Relaxed crystal structures

RbTaS2 (P63/mmc), relaxed in r2SCAN:
{"group": "P6_3/mmc", "cell": {"a": 3.458, "c": 16.178}, "sites": [["Rb", "2a", 0, 0, 0], ["Ta", "2b", 0, 0, 0.25], ["S", "4f", "1/3", "2/3", 0.1556]]}

KNbS2 (P63/mmc), relaxed in r2SCANh:
{"group": "P6_3/mmc", "cell": {"a": 3.451, "c": 15.53}, "sites": [["K", "2a", 0, 0, 0], ["Nb", "2b", 0, 0, 0.25], ["S", "4f", "1/3", "2/3", 0.1513]]}

SrHfS2 (P63/mmc), relaxed in r2SCAN:
{"group": "P6_3/mmc", "cell": {"a": 3.665, "c": 14.546}, "sites": [["Sr", "2a", 0, 0, 0], ["Hf", "2b", 0, 0, 0.25], ["S", "4f", "1/3", "2/3", 0.141]]}

KNbS2 (R3m), relaxed in r2SCAN:
{"group": "R3m", "cell": {"a": 3.47, "c": 23.15}, "sites": [["Nb", "3a", 0, 0, 0], ["K", "3a", 0, 0, 0.8319], ["S", "3a", 0, 0, 0.3993], ["S", "3a", 0, 0, 0.267]]}

KNbS2 (P21/m), relaxed in r2SCAN:
{"group": "P2_1/m", "cell": {"a": 6.221, "b": 3.544, "c": 7.808, "beta": 106.44}, "sites": [["K", "2e", 0.2768, 0.25, 0.5135], ["Nb", "2e", 0.8035, 0.25, 0.0039], ["S", "2e", 0.4714, 0.25, 0.1708], ["S", "2e", 0.0131, 0.25, 0.7779]]}
